Relaxed structures from a DFT study of these cases:
- bulk polar (Pca21) Hf0.5Zr0.5O2; ordered alloy, stress-free
- bulk rock-salt VN; stress-free
- a shorted capacitor of polar (Pca21) Hf0.5Zr0.5O2 (001) between VN(110) electrodes; 8 cation planes thick, ordered alloy, rock-salt VN strained to fit the film, single domain

They can include metastable forms, forms that only their symmetry keeps from distorting, and reference structures, such as a clean host or a free molecule. Many lattices were held, and may come from another functional. Learned potentials proposed many of the starting structures, and made any amorphous part.

A periodic stack of film and electrode (24 Hf, 36 N, 96 O, 36 V and 24 Zr atoms), relaxed in r2SCAN+rVV10 with its third lattice vector free:
216
Lattice="5.2453 0 0 0.0046 15.1053 0 -1.5373 -2.1574 29.062" pbc="T T T"
Hf 4.925 0.171 0.108
Hf 4.968 10.086 0.102
Zr 2.348 12.695 0.359
O 3.528 6.228 0.497
O 3.235 1.127 0.658
O 1.588 4.021 0.669
O 0.57 11.773 0.791
O 0.609 1.688 0.914
O 3.293 11.039 0.907
O 0.866 6.575 0.95
O 3.927 8.675 1.171
O 1.334 9.116 1.162
O 1.188 14.232 1.205
O 4.306 4.063 1.305
O 3.893 13.793 1.259
Zr 2.712 5.157 2.187
Zr 2.595 0.156 2.534
Hf 0.01 2.8 2.528
Hf 0.109 7.725 2.499
Zr 2.669 10.054 2.587
Hf -0.011 12.819 2.587
O 4.359 1.103 3.235
O 4.375 6.159 3.236
O 1.807 11.869 3.163
O 1.755 1.776 3.278
O 1.852 6.798 3.255
O 4.41 11.151 3.32
O 1.084 4.19 3.611
O 3.672 3.773 3.704
O 3.759 8.763 3.792
O 1.081 9.16 3.758
O 3.684 13.852 3.763
O 1.05 14.205 3.759
Hf 4.927 0.098 5.04
Zr 2.34 2.809 5.012
Hf 4.94 5.114 4.953
Zr 2.344 7.742 5.043
Zr 2.332 12.817 5.043
Hf 4.956 10.105 5.072
O 3.18 1.071 5.729
O 0.551 1.785 5.725
O 0.569 11.827 5.746
O 3.229 6.09 5.767
O 0.565 6.786 5.75
O 3.194 11.113 5.75
O 1.263 4.153 6.238
O 3.915 3.746 6.261
O 3.908 8.767 6.329
O 1.269 9.154 6.3
O 3.905 13.808 6.286
O 1.262 14.202 6.284
Hf 0.041 2.775 7.528
Zr 2.658 0.088 7.556
Zr 2.672 5.111 7.553
Hf 0.05 7.788 7.565
Zr 2.66 10.133 7.581
Hf 0.041 12.839 7.555
O 4.441 1.068 8.244
O 1.804 1.807 8.212
O 4.432 6.108 8.285
O 1.809 6.825 8.259
O 4.424 11.149 8.301
O 1.795 11.855 8.254
O 3.739 3.735 8.803
O 1.093 4.141 8.794
O 1.086 9.166 8.837
O 3.737 13.81 8.815
O 1.087 14.204 8.814
O 3.734 8.775 8.855
Hf -0.303 0.067 10.076
Zr 2.33 2.749 10.064
Hf -0.286 5.093 10.071
Zr 2.331 7.788 10.108
Hf -0.299 10.123 10.106
Zr 2.338 12.83 10.079
O 3.156 1.008 10.702
O 0.546 1.781 10.74
O 3.193 6.061 10.752
O 0.558 6.792 10.817
O 3.198 11.125 10.82
O 0.583 11.812 10.826
O 3.911 3.721 11.342
O 1.256 4.124 11.327
O 1.261 14.193 11.333
O 3.903 8.771 11.4
O 1.265 9.166 11.359
O 3.897 13.79 11.354
Zr 2.664 0.087 12.6
Hf 0.067 2.741 12.595
Zr 2.67 5.09 12.575
Hf 0.066 7.814 12.633
Hf 0.049 12.838 12.593
Zr 2.649 10.171 12.655
O 4.491 0.979 13.137
O 1.857 1.831 13.194
O 4.401 6.113 13.337
O 1.847 6.839 13.264
O 4.434 11.158 13.369
O 1.76 11.867 13.402
O 1.101 -0.892 13.843
O 3.741 3.724 13.878
O 1.134 4.146 13.855
O 3.769 8.782 13.944
O 1.1 9.214 13.865
O 3.765 13.77 13.933
Hf -0.302 0.099 15.064
Hf -0.268 5.042 15.058
Zr 2.309 7.819 15.129
Zr 2.315 2.748 15.186
Hf -0.403 10.173 15.193
Zr 2.314 12.933 15.183
O 3.103 0.893 15.516
O 0.375 1.955 15.502
O 0.598 6.775 15.612
O 3.138 11.195 15.745
O 3.465 6.333 16.201
O 1.083 9.03 16.277
O 1.091 -0.825 16.351
O 3.907 3.793 16.409
O 1.272 4.357 16.396
O 0.664 11.634 16.354
O 3.634 8.93 16.535
O 3.819 13.862 16.586
Hf -0.312 7.536 17.329
O 2.068 2.194 17.361
Hf 0.189 2.897 17.503
Zr 2.724 0.313 17.612
Zr 2.08 10.229 17.674
Zr 2.849 5.054 17.837
Hf -0.017 12.941 17.817
O -0.684 1.22 18.245
O 1.446 6.654 18.217
O 3.594 11.605 18.323
O 0.224 9.202 18.44
O 1.636 -1.173 18.601
N -0.667 4.042 19.115
N -1.015 6.603 19.241
N 0.961 11.558 19.367
N 2.699 9.192 19.466
N -0.976 -1.189 19.601
V 0.758 5.306 19.556
N 2.211 1.088 19.738
V -0.735 10.39 19.75
V 3.597 2.49 19.84
N 2.107 3.819 19.783
V 1.126 7.968 19.765
V 2.669 12.719 19.82
V 0.595 0.005 19.956
V 3.487 5.147 20.487
V 3.275 7.8 20.811
N 1.75 6.378 20.902
V 1.592 10.325 20.863
V -0.056 12.499 20.934
V 3.364 -0.054 21.004
N -0.392 1.431 21.018
N 0.023 8.918 20.985
N 1.605 -1.246 21.147
V 1.472 2.36 21.12
N 3.379 11.486 21.113
N 4.03 6.31 22.179
V -0.801 10.215 22.219
V 0.53 0.074 22.345
N 0.534 3.812 22.324
N 2.601 9.004 22.259
V 1.005 7.683 22.403
N 0.821 11.46 22.424
N -1.031 -1.207 22.486
N 2.269 1.331 22.473
V -1.094 2.737 22.475
V 2.023 4.969 22.588
V 2.647 12.761 22.719
V -0.524 5.169 23.461
V 1.544 9.949 23.605
V 3.136 7.596 23.661
N -0.136 8.846 23.673
N 1.573 -1.147 23.847
N -0.296 1.355 23.79
N 3.058 3.83 23.788
N 1.261 6.275 23.819
N 3.497 11.342 23.801
V 3.233 0.114 23.975
V 1.238 2.647 23.979
V -0.131 12.582 23.979
N -1.277 6.315 24.968
N 2.442 8.941 25.061
V -0.831 10.201 25.098
N 0.973 11.274 25.128
N -0.934 -1.123 25.173
N 2.324 1.433 25.203
V -1.234 2.656 25.185
N 0.372 3.952 25.199
V 0.854 7.6 25.24
V 2.668 12.76 25.179
V 0.915 0.008 25.295
V 2.295 5.118 25.353
V 3.028 7.469 26.282
O -0.319 8.706 26.283
V 3.329 0.111 26.391
V 1.303 2.658 26.449
V -0.752 5.045 26.407
V -0.046 12.491 26.403
V 2.089 10.463 26.521
N 1.704 -1.101 26.616
N -0.216 1.33 26.646
N 3.622 11.45 26.577
N 2.984 3.784 26.706
N 1.343 6.296 26.689
O 2.594 8.923 27.588
O -0.786 -1.198 27.676
N 1.072 11.426 27.699
O 0.13 3.885 27.754
O -1.207 6.428 27.822
O 2.343 1.373 27.867
Zr 0.61 0.279 28.521
Hf 3.605 2.98 28.789
Zr 0.763 5.542 28.882
